Relaxed structures: P42/nmc HfO2(100) on Fd-3m ZnRh2O4(110)

3 cells of HfO2(100) on 1 of ZnRh2O4(110), with [011] along [1-10]; the film is strained by −2.6% and −4.7% in the plane and +2.8% along its normal. The learned potential PET-MAD placed the film on the substrate, for up to three pairs of terminations. DFT then relaxed up to 6 Å on each side of the interface, with the rest of the substrate held and the rest of the film rigid, and the same atoms of each slab alone.

The interface (33 Hf, 130 O, 32 Rh and 16 Zn atoms), relaxed in r2SCAN+rVV10:
211
Lattice="6.0143 0 0 0 8.5055 0 0 0 57.6" pbc="T T F"
O 1.12 3.341 6.806
O 1.909 7.204 6.898
Rh 1.469 5.368 6.984
Zn 2.135 1.981 7.373
O 5.998 5.281 8.244
O 2.953 5.316 8.267
Rh 5.927 3.287 8.42
Rh 3.035 7.325 8.407
O 3.023 0.884 8.514
O 0.001 1.239 8.556
Rh 1.486 1.058 9.929
Rh 4.524 1.067 9.916
O 1.301 3.102 9.869
Zn 2.966 4.286 9.906
Zn 0.025 6.369 9.862
O 1.689 7.536 9.899
O 4.446 7.528 9.945
O 4.57 3.123 9.953
O 3.019 0.962 11.321
O 5.997 1.158 11.296
Rh 5.993 3.196 11.423
Rh 3.029 7.439 11.42
O 0.002 5.237 11.529
O 3.004 5.393 11.537
Zn 0 0 12.92
Zn 3.007 2.126 12.92
O 1.388 3.272 12.92
O 4.627 3.272 12.92
Rh 1.504 5.316 12.92
Rh 4.511 5.316 12.92
O 1.62 7.36 12.92
O 4.395 7.36 12.92
O 0 5.234 14.307
O 3.007 5.398 14.307
Rh 0 3.19 14.423
Rh 3.007 7.442 14.423
O 3.007 0.981 14.539
O 0 1.145 14.539
Rh 1.504 1.063 15.927
Rh 4.511 1.063 15.927
O 1.388 3.107 15.927
O 4.627 3.107 15.927
Zn 3.007 4.253 15.927
Zn 0 6.379 15.927
O 1.62 7.524 15.927
O 4.395 7.524 15.927
O 3.007 0.981 17.314
O 0 1.145 17.314
Rh 0 3.19 17.43
Rh 3.007 7.442 17.43
O 0 5.234 17.546
O 3.007 5.398 17.546
Zn 0 0 18.934
Zn 3.007 2.126 18.934
O 1.388 3.272 18.934
O 4.627 3.272 18.934
Rh 1.504 5.316 18.934
Rh 4.511 5.316 18.934
O 1.62 7.36 18.934
O 4.395 7.36 18.934
O 0 5.234 20.322
O 3.007 5.398 20.322
Rh 0 3.19 20.438
Rh 3.007 7.442 20.438
O 3.007 0.981 20.554
O 0 1.145 20.554
Rh 1.504 1.063 21.941
Rh 4.511 1.063 21.941
O 1.388 3.107 21.941
O 4.627 3.107 21.941
Zn 3.007 4.253 21.941
Zn 0 6.379 21.941
O 1.62 7.524 21.941
O 4.395 7.524 21.941
O 3.007 0.981 23.329
O 0 1.145 23.329
Rh 0 3.19 23.445
Rh 3.007 7.442 23.445
O 0 5.234 23.561
O 3.007 5.398 23.561
Zn 0 0 24.948
Zn 3.007 2.126 24.948
O 1.388 3.272 24.948
O 4.627 3.272 24.948
Rh 1.504 5.316 24.948
Rh 4.511 5.316 24.948
O 1.62 7.36 24.948
O 4.395 7.36 24.948
O 6.013 5.248 26.35
O 3.008 5.384 26.33
Rh 2.99 7.434 26.435
O 2.966 0.965 26.534
O 5.975 1.181 26.518
Rh 0.006 3.205 26.456
Rh 1.473 1.075 27.912
Rh 4.455 1.085 27.922
O 1.55 7.524 27.882
O 1.379 3.117 27.994
O 4.681 3.142 27.974
Zn 2.996 4.261 28
Zn 5.962 6.349 27.993
O 4.356 7.539 27.981
O 2.948 0.95 29.25
O 5.968 1.212 29.252
Rh 2.873 7.449 29.399
Rh 5.967 3.222 29.507
O 2.89 5.435 29.516
O 5.928 5.27 29.742
Zn 5.774 8.405 30.606
O 4.34 3.351 30.692
O 1.402 7.371 30.801
Rh 4.245 5.334 30.947
O 4.167 7.406 31.007
Hf 0.866 5.412 31.682
O 1.025 3.321 31.949
O 5.938 0.828 32.294
O 2.795 5.616 32.263
O 3.226 1.456 32.38
Hf 5.01 2.65 32.423
Hf 2.637 7.987 32.368
O 5.207 4.934 32.77
O 0.889 6.933 33.2
Hf 1.959 2.485 33.737
O 4.057 7.391 33.878
O 3.861 3.26 34.067
O 1.95 0.417 34.199
Hf 3.57 5.37 34.189
Hf 5.862 8.414 34.155
O 0.012 2.076 34.367
O 1.715 4.509 34.392
O 4.749 4.974 35.837
O 4.648 0.586 35.9
O 2.594 2.087 35.968
Hf 4.783 2.667 35.987
O 2.724 6.304 35.957
O 0.598 7.63 35.979
Hf 2.74 8.388 36.033
Hf 0.847 5.393 36.089
O 0.521 3.494 36.422
O 1.953 0.399 37.843
O 5.934 1.839 37.847
Hf 1.802 2.635 37.842
O 3.958 3.234 37.843
O 1.924 4.675 37.847
Hf 3.807 5.47 37.842
O 5.963 6.069 37.843
O 3.929 7.51 37.847
Hf 5.812 8.306 37.842
O 4.67 0.612 39.678
O 2.635 2.051 39.675
Hf 4.792 2.653 39.674
O 0.661 3.447 39.678
O 4.64 4.886 39.675
Hf 0.782 5.488 39.674
O 2.665 6.282 39.678
O 0.631 7.721 39.675
Hf 2.787 8.323 39.674
O 1.953 0.399 41.505
O 5.934 1.839 41.509
Hf 1.802 2.635 41.505
O 3.958 3.234 41.505
O 1.924 4.675 41.509
Hf 3.807 5.47 41.505
O 5.963 6.069 41.505
O 3.929 7.51 41.509
Hf 5.812 8.306 41.505
O 4.67 0.612 43.34
O 2.635 2.051 43.337
Hf 4.792 2.653 43.336
O 0.661 3.447 43.34
O 4.64 4.886 43.337
Hf 0.782 5.488 43.336
O 2.665 6.282 43.34
O 0.631 7.721 43.337
Hf 2.787 8.323 43.336
O 1.953 0.399 45.167
O 5.934 1.839 45.171
Hf 1.802 2.635 45.167
O 3.958 3.234 45.167
O 1.924 4.675 45.171
Hf 3.807 5.47 45.167
O 5.963 6.069 45.167
O 3.929 7.51 45.171
Hf 5.812 8.306 45.167
O 4.659 0.614 46.937
Hf 4.823 2.626 46.909
O 0.649 3.45 46.937
Hf 0.813 5.461 46.909
O 2.654 6.285 46.937
Hf 2.818 8.296 46.909
O 2.624 2.05 47.041
O 4.629 4.885 47.041
O 0.619 7.72 47.041
O 2.104 0.292 48.847
O 4.109 3.128 48.847
O 0.099 5.963 48.847
O 0.089 1.717 48.879
O 2.094 4.552 48.879
O 4.099 7.388 48.879
Hf 2.044 2.462 49.085
Hf 4.049 5.297 49.085
Hf 0.04 8.132 49.085
Hf 5.076 2.444 50.475
Hf 1.066 5.279 50.475
Hf 3.071 8.114 50.475
O 3.045 1.754 50.723
O 5.05 4.589 50.723
O 1.04 7.424 50.723
O 5.007 0.367 50.801
O 0.997 3.202 50.801
O 3.002 6.037 50.801

The strained slab of P42/nmc HfO2(100) alone (33 Hf and 66 O atoms), relaxed in r2SCAN+rVV10:
99
Lattice="6.0143 0 0 0 8.5055 0 0 0 32" pbc="T T F"
O 4.968 0.394 6.72
O 0.959 3.229 6.72
O 2.963 6.064 6.72
O 3.004 1.783 6.784
O 5.008 4.618 6.784
O 0.999 7.453 6.784
Hf 5.034 2.474 7.032
Hf 1.024 5.309 7.032
Hf 3.029 8.144 7.032
Hf 1.998 2.494 8.422
Hf 4.003 5.329 8.422
Hf 6.007 8.165 8.422
O 0.04 1.752 8.638
O 2.045 4.587 8.638
O 4.05 7.422 8.638
O 2.057 0.326 8.654
O 4.061 3.161 8.654
O 0.052 5.997 8.654
O 2.581 2.082 10.464
O 4.585 4.917 10.464
O 0.576 7.752 10.464
O 4.613 0.645 10.567
Hf 4.777 2.655 10.587
O 0.604 3.48 10.567
Hf 0.768 5.49 10.587
O 2.608 6.315 10.567
Hf 2.772 8.326 10.587
O 1.907 0.43 12.336
O 5.888 1.871 12.34
Hf 1.756 2.666 12.335
O 3.912 3.265 12.336
O 1.878 4.706 12.34
Hf 3.761 5.502 12.335
O 5.916 6.1 12.336
O 3.883 7.541 12.34
Hf 5.766 8.337 12.335
O 4.624 0.643 14.171
O 2.589 2.082 14.168
Hf 4.745 2.684 14.167
O 0.614 3.478 14.171
O 4.594 4.917 14.168
Hf 0.736 5.519 14.167
O 2.619 6.314 14.171
O 0.585 7.753 14.168
Hf 2.741 8.355 14.167
O 1.907 0.43 15.998
O 5.888 1.871 16.002
Hf 1.756 2.666 15.998
O 3.912 3.265 15.998
O 1.878 4.706 16.002
Hf 3.761 5.502 15.998
O 5.916 6.1 15.998
O 3.883 7.541 16.002
Hf 5.766 8.337 15.998
O 4.624 0.643 17.833
O 2.589 2.082 17.83
Hf 4.745 2.684 17.829
O 0.614 3.478 17.833
O 4.594 4.917 17.83
Hf 0.736 5.519 17.829
O 2.619 6.314 17.833
O 0.585 7.753 17.83
Hf 2.741 8.355 17.829
O 1.907 0.43 19.66
O 5.888 1.871 19.664
Hf 1.756 2.666 19.66
O 3.912 3.265 19.66
O 1.878 4.706 19.664
Hf 3.761 5.502 19.66
O 5.916 6.1 19.66
O 3.883 7.541 19.664
Hf 5.766 8.337 19.66
O 4.613 0.646 21.43
Hf 4.777 2.657 21.402
O 0.603 3.481 21.43
Hf 0.767 5.492 21.402
O 2.608 6.316 21.43
Hf 2.772 8.327 21.402
O 2.578 2.081 21.534
O 4.582 4.916 21.534
O 0.573 7.751 21.534
O 2.058 0.324 23.34
O 4.062 3.159 23.34
O 0.053 5.994 23.34
O 0.043 1.748 23.372
O 2.048 4.583 23.372
O 4.053 7.419 23.372
Hf 1.998 2.493 23.578
Hf 4.003 5.328 23.578
Hf 6.008 8.163 23.578
Hf 5.029 2.475 24.968
Hf 1.02 5.31 24.968
Hf 3.025 8.146 24.968
O 2.999 1.785 25.216
O 5.003 4.62 25.216
O 0.994 7.456 25.216
O 4.96 0.398 25.294
O 0.951 3.233 25.294
O 2.956 6.068 25.294

The interface (33 Hf, 130 O, 32 Rh and 16 Zn atoms), relaxed in r2SCAN+rVV10:
211
Lattice="6.0143 0 0 0 8.5055 0 0 0 57.6" pbc="T T F"
O 6.001 5.27 6.665
Rh 0 3.436 6.828
O 0.004 1.305 6.961
Zn 0.004 6.482 8.129
Rh 1.523 1.046 8.224
Rh 4.495 1.043 8.224
O 1.389 3.115 8.219
O 4.625 3.114 8.22
O 1.591 7.599 8.317
O 4.428 7.6 8.318
Zn 3.007 4.084 8.543
O 3.01 0.962 9.633
O 6.012 1.179 9.645
Rh 3.009 7.446 9.696
Rh 0.001 3.191 9.751
O 6.014 5.229 9.865
O 3.007 5.417 9.865
O 1.388 3.271 11.231
O 4.628 3.273 11.232
Rh 1.497 5.324 11.246
Rh 4.517 5.325 11.246
O 1.62 7.358 11.245
O 4.393 7.358 11.247
Zn 0 8.476 11.233
Zn 3.01 2.094 11.255
O 0 5.234 12.627
O 3.007 5.398 12.627
Rh 0 3.19 12.743
Rh 3.007 7.442 12.743
O 3.007 0.981 12.859
O 0 1.145 12.859
Rh 1.504 1.063 14.247
Rh 4.511 1.063 14.247
O 1.388 3.107 14.247
O 4.627 3.107 14.247
Zn 3.007 4.253 14.247
Zn 0 6.379 14.247
O 1.62 7.524 14.247
O 4.395 7.524 14.247
O 3.007 0.981 15.634
O 0 1.145 15.634
Rh 0 3.19 15.75
Rh 3.007 7.442 15.75
O 0 5.234 15.866
O 3.007 5.398 15.866
Zn 0 0 17.254
Zn 3.007 2.126 17.254
O 1.388 3.272 17.254
O 4.627 3.272 17.254
Rh 1.504 5.316 17.254
Rh 4.511 5.316 17.254
O 1.62 7.36 17.254
O 4.395 7.36 17.254
O 0 5.234 18.641
O 3.007 5.398 18.641
Rh 0 3.19 18.757
Rh 3.007 7.442 18.757
O 3.007 0.981 18.873
O 0 1.145 18.873
Rh 1.504 1.063 20.261
Rh 4.511 1.063 20.261
O 1.388 3.107 20.261
O 4.627 3.107 20.261
Zn 3.007 4.253 20.261
Zn 0 6.379 20.261
O 1.62 7.524 20.261
O 4.395 7.524 20.261
O 3.007 0.981 21.648
O 0 1.145 21.648
Rh 0 3.19 21.764
Rh 3.007 7.442 21.764
O 0 5.234 21.88
O 3.007 5.398 21.88
Zn 0 0 23.268
Zn 3.007 2.126 23.268
O 1.388 3.272 23.268
O 4.627 3.272 23.268
Rh 1.504 5.316 23.268
Rh 4.511 5.316 23.268
O 1.62 7.36 23.268
O 4.395 7.36 23.268
O 0 5.234 24.656
O 3.007 5.398 24.655
Rh 0 3.19 24.772
Rh 3.007 7.442 24.772
O 3.007 0.981 24.888
O 0 1.145 24.888
O 1.413 3.101 26.25
O 1.579 7.535 26.245
O 4.395 7.519 26.227
Rh 1.506 1.062 26.273
Rh 4.526 1.057 26.288
O 4.665 3.1 26.313
Zn 3.035 4.2 26.252
Zn 0 6.385 26.251
O 3.008 0.961 27.638
O 0.031 1.127 27.708
Rh 3.014 7.442 27.719
Rh 0.089 3.155 27.84
O 0.138 5.192 27.857
O 3.072 5.427 27.867
O 4.519 7.335 28.929
O 1.533 3.318 29.182
Rh 4.65 5.275 29.166
Zn 3.127 2.184 29.254
O 4.746 3.329 29.259
Rh 1.6 5.312 29.264
Zn 0.105 8.4 29.303
O 1.8 7.429 29.396
O 3.151 5.494 30.594
Rh 3.571 7.574 30.637
O 3.877 1.094 30.705
O 5.488 7.606 31.125
Hf 4.487 2.122 32.378
O 2.478 2.876 32.412
O 4.717 4.144 32.423
Hf 2.716 4.845 32.535
O 2.78 7.367 32.506
O 0.366 1.199 32.565
O 0.842 5.577 32.58
Hf 0.727 7.632 32.601
O 3.56 1.171 33.936
Hf 1.512 2.004 34.116
O 5.456 7.054 34.093
Hf 5.655 4.851 34.18
O 5.459 2.72 34.326
O 3.497 5.524 34.314
O 1.523 4.04 34.442
Hf 3.542 7.69 34.454
O 1.515 8.35 34.469
O 4.681 0.023 36.101
O 2.771 2.759 36.121
Hf 2.604 4.823 36.144
O 0.688 5.731 36.074
O 0.734 1.474 36.169
Hf 4.687 2.127 36.161
O 4.752 4.311 36.162
O 2.747 7.055 36.221
Hf 0.595 7.759 36.213
O 3.483 1.255 37.997
Hf 1.599 2.051 37.993
O 5.458 2.649 37.993
O 1.478 4.09 37.997
Hf 5.609 4.886 37.993
O 3.454 5.485 37.993
O 5.487 6.925 37.997
Hf 3.604 7.721 37.993
O 1.449 8.32 37.993
O 4.746 0.028 39.828
O 0.767 1.467 39.825
Hf 4.625 2.069 39.824
O 2.741 2.863 39.828
O 4.776 4.302 39.825
Hf 2.62 4.904 39.824
O 0.737 5.698 39.828
O 2.771 7.137 39.825
Hf 0.615 7.739 39.824
O 3.483 1.255 41.66
Hf 1.599 2.051 41.655
O 5.458 2.649 41.656
O 1.478 4.09 41.66
Hf 5.609 4.886 41.655
O 3.454 5.485 41.656
O 5.487 6.925 41.66
Hf 3.604 7.721 41.655
O 1.449 8.32 41.656
O 4.746 0.028 43.491
O 0.767 1.467 43.487
Hf 4.625 2.069 43.486
O 2.741 2.863 43.491
O 4.776 4.302 43.487
Hf 2.62 4.904 43.486
O 0.737 5.698 43.491
O 2.771 7.137 43.487
Hf 0.615 7.739 43.486
O 3.483 1.255 45.322
Hf 1.599 2.051 45.317
O 5.458 2.649 45.318
O 1.478 4.09 45.322
Hf 5.609 4.886 45.317
O 3.454 5.485 45.318
O 5.487 6.925 45.322
Hf 3.604 7.721 45.317
O 1.449 8.32 45.318
O 4.757 0.03 47.087
Hf 4.593 2.041 47.059
O 2.753 2.865 47.087
Hf 2.589 4.876 47.059
O 0.748 5.7 47.087
Hf 0.584 7.712 47.059
O 0.778 1.465 47.191
O 4.788 4.301 47.191
O 2.783 7.136 47.191
O 3.313 1.133 49.03
O 5.308 2.543 48.998
O 1.308 3.968 49.03
O 3.303 5.379 48.998
O 5.317 6.803 49.03
O 1.298 8.214 48.998
Hf 1.357 1.877 49.235
Hf 5.367 4.713 49.235
Hf 3.362 7.548 49.235
Hf 4.341 1.86 50.626
Hf 2.336 4.695 50.626
Hf 0.331 7.53 50.626
O 0.357 1.17 50.873
O 4.367 4.005 50.873
O 2.362 6.84 50.873
O 2.405 2.618 50.952
O 0.4 5.453 50.952
O 4.41 8.288 50.952

The interface (33 Hf, 130 O, 32 Rh and 16 Zn atoms), relaxed in r2SCAN+rVV10:
211
Lattice="6.0143 0 0 0 8.5055 0 0 0 57.6" pbc="T T F"
Rh 6.014 3.13 6.658
O 0.002 1.215 6.87
O 3.007 1.213 6.975
Rh 1.532 1.063 8.171
Rh 4.483 1.061 8.171
O 1.361 3.161 8.198
O 4.654 3.16 8.197
O 1.627 7.588 8.315
O 4.389 7.587 8.314
Zn 3.008 4.035 8.574
Zn 0.002 6.809 8.75
O 3.008 0.99 9.626
O 0.003 1.149 9.611
Rh 0.001 3.187 9.726
Rh 3.008 7.467 9.738
O 6.013 5.239 9.887
O 3.007 5.412 9.883
Zn 0.002 0.042 11.249
O 1.38 3.263 11.237
O 4.635 3.265 11.237
Zn 3.008 2.091 11.257
Rh 1.502 5.316 11.27
Rh 4.512 5.318 11.27
O 1.606 7.358 11.264
O 4.408 7.358 11.266
O 0 5.234 12.642
O 3.007 5.398 12.642
Rh 0 3.19 12.758
Rh 3.007 7.442 12.758
O 3.007 0.981 12.874
O 0 1.145 12.874
Rh 1.504 1.063 14.262
Rh 4.511 1.063 14.262
O 1.388 3.107 14.262
O 4.627 3.107 14.262
Zn 3.007 4.253 14.262
Zn 0 6.379 14.262
O 1.62 7.524 14.262
O 4.395 7.524 14.262
O 3.007 0.981 15.65
O 0 1.145 15.65
Rh 0 3.19 15.766
Rh 3.007 7.442 15.766
O 0 5.234 15.882
O 3.007 5.398 15.882
Zn 0 0 17.269
Zn 3.007 2.126 17.269
O 1.388 3.272 17.269
O 4.627 3.272 17.269
Rh 1.504 5.316 17.269
Rh 4.511 5.316 17.269
O 1.62 7.36 17.269
O 4.395 7.36 17.269
O 0 5.234 18.657
O 3.007 5.398 18.657
Rh 0 3.19 18.773
Rh 3.007 7.442 18.773
O 3.007 0.981 18.889
O 0 1.145 18.889
Rh 1.504 1.063 20.276
Rh 4.511 1.063 20.276
O 1.388 3.107 20.276
O 4.627 3.107 20.276
Zn 3.007 4.253 20.276
Zn 0 6.379 20.276
O 1.62 7.524 20.276
O 4.395 7.524 20.276
O 3.007 0.981 21.664
O 0 1.145 21.664
Rh 0 3.19 21.78
Rh 3.007 7.442 21.78
O 0 5.234 21.896
O 3.007 5.398 21.896
Zn 0 0 23.283
Zn 3.007 2.126 23.283
O 1.388 3.272 23.283
O 4.627 3.272 23.283
Rh 1.504 5.316 23.283
Rh 4.511 5.316 23.283
O 1.62 7.36 23.283
O 4.395 7.36 23.283
O 0 5.234 24.671
O 3.007 5.398 24.671
Rh 0 3.19 24.787
Rh 3.007 7.442 24.787
O 3.007 0.981 24.903
O 0 1.145 24.903
Rh 1.502 1.067 26.289
Rh 4.507 1.057 26.298
O 1.387 3.099 26.28
O 4.639 3.088 26.294
Zn 3.013 4.202 26.28
Zn 6 6.353 26.285
O 1.579 7.527 26.269
O 4.373 7.505 26.285
O 3 0.942 27.686
O 0.003 1.159 27.685
Rh 2.974 7.382 27.744
Rh 0.021 3.196 27.839
O 0.034 5.253 27.913
O 3.015 5.32 27.89
O 4.42 7.225 29.046
O 1.42 3.322 29.217
O 4.66 3.269 29.25
Zn 0.005 8.459 29.169
Rh 1.527 5.31 29.324
Rh 4.549 5.269 29.291
Zn 3.015 2.239 29.367
O 1.638 7.401 29.374
Rh 3.315 8.081 30.39
O 3.053 5.131 30.608
O 0.024 5.706 30.588
O 5.163 0.048 30.999
O 3.017 2.199 31.605
Hf 0.744 7.09 32.01
O 2.829 7.366 32.185
O 5.035 3.571 32.294
Hf 2.989 4.089 32.282
Hf 4.835 1.524 32.386
O 0.772 0.717 32.505
O 1.348 5.26 32.769
O 5.401 6.582 33.413
O 3.691 0.716 33.947
Hf 5.937 4.378 33.918
O 1.881 3.287 34.009
O 3.757 4.936 34.138
Hf 1.628 1.269 34.209
Hf 3.583 7.07 34.157
O 5.682 2.166 34.264
O 1.567 7.622 34.308
O 0.779 5.042 35.766
O 4.794 7.801 35.842
Hf 2.806 4.206 35.908
O 0.795 0.749 36.049
Hf 4.736 1.458 35.977
O 2.803 2.113 36.032
O 4.819 3.621 36.041
O 2.843 6.385 36.052
Hf 0.727 7.078 36.069
O 3.585 0.579 37.835
Hf 1.702 1.375 37.83
O 5.561 1.974 37.831
O 1.58 3.414 37.835
Hf 5.711 4.21 37.83
O 3.556 4.809 37.831
O 5.589 6.25 37.835
Hf 3.706 7.045 37.83
O 1.551 7.644 37.831
O 0.869 0.791 39.662
Hf 4.727 1.393 39.661
O 2.843 2.187 39.666
O 4.878 3.626 39.662
Hf 2.722 4.228 39.661
O 0.839 5.022 39.666
O 2.873 6.461 39.662
Hf 0.717 7.063 39.661
O 4.848 7.857 39.666
O 3.585 0.579 41.497
Hf 1.702 1.375 41.492
O 5.561 1.974 41.493
O 1.58 3.414 41.497
Hf 5.711 4.21 41.492
O 3.556 4.809 41.493
O 5.589 6.25 41.497
Hf 3.706 7.045 41.492
O 1.551 7.644 41.493
O 0.869 0.791 43.325
Hf 4.727 1.393 43.324
O 2.843 2.187 43.328
O 4.878 3.626 43.325
Hf 2.722 4.228 43.324
O 0.839 5.022 43.328
O 2.873 6.461 43.325
Hf 0.717 7.063 43.324
O 4.848 7.857 43.328
O 3.585 0.579 45.159
Hf 1.702 1.375 45.155
O 5.561 1.974 45.155
O 1.58 3.414 45.159
Hf 5.711 4.21 45.155
O 3.556 4.809 45.155
O 5.589 6.25 45.159
Hf 3.706 7.045 45.155
O 1.551 7.644 45.155
Hf 4.695 1.365 46.897
O 2.855 2.189 46.925
Hf 2.691 4.201 46.897
O 0.85 5.025 46.925
Hf 0.686 7.036 46.897
O 4.859 7.86 46.925
O 0.88 0.79 47.028
O 4.89 3.625 47.028
O 2.885 6.46 47.028
O 5.41 1.868 48.835
O 3.405 4.703 48.835
O 1.4 7.538 48.835
O 3.414 0.457 48.867
O 1.41 3.292 48.867
O 5.419 6.127 48.867
Hf 1.46 1.202 49.073
Hf 5.469 4.037 49.073
Hf 3.464 6.872 49.073
Hf 4.443 1.184 50.463
Hf 2.438 4.019 50.463
Hf 0.433 6.854 50.463
O 0.459 0.494 50.711
O 4.469 3.329 50.711
O 2.464 6.164 50.711
O 2.507 1.942 50.789
O 0.502 4.777 50.789
O 4.512 7.612 50.789
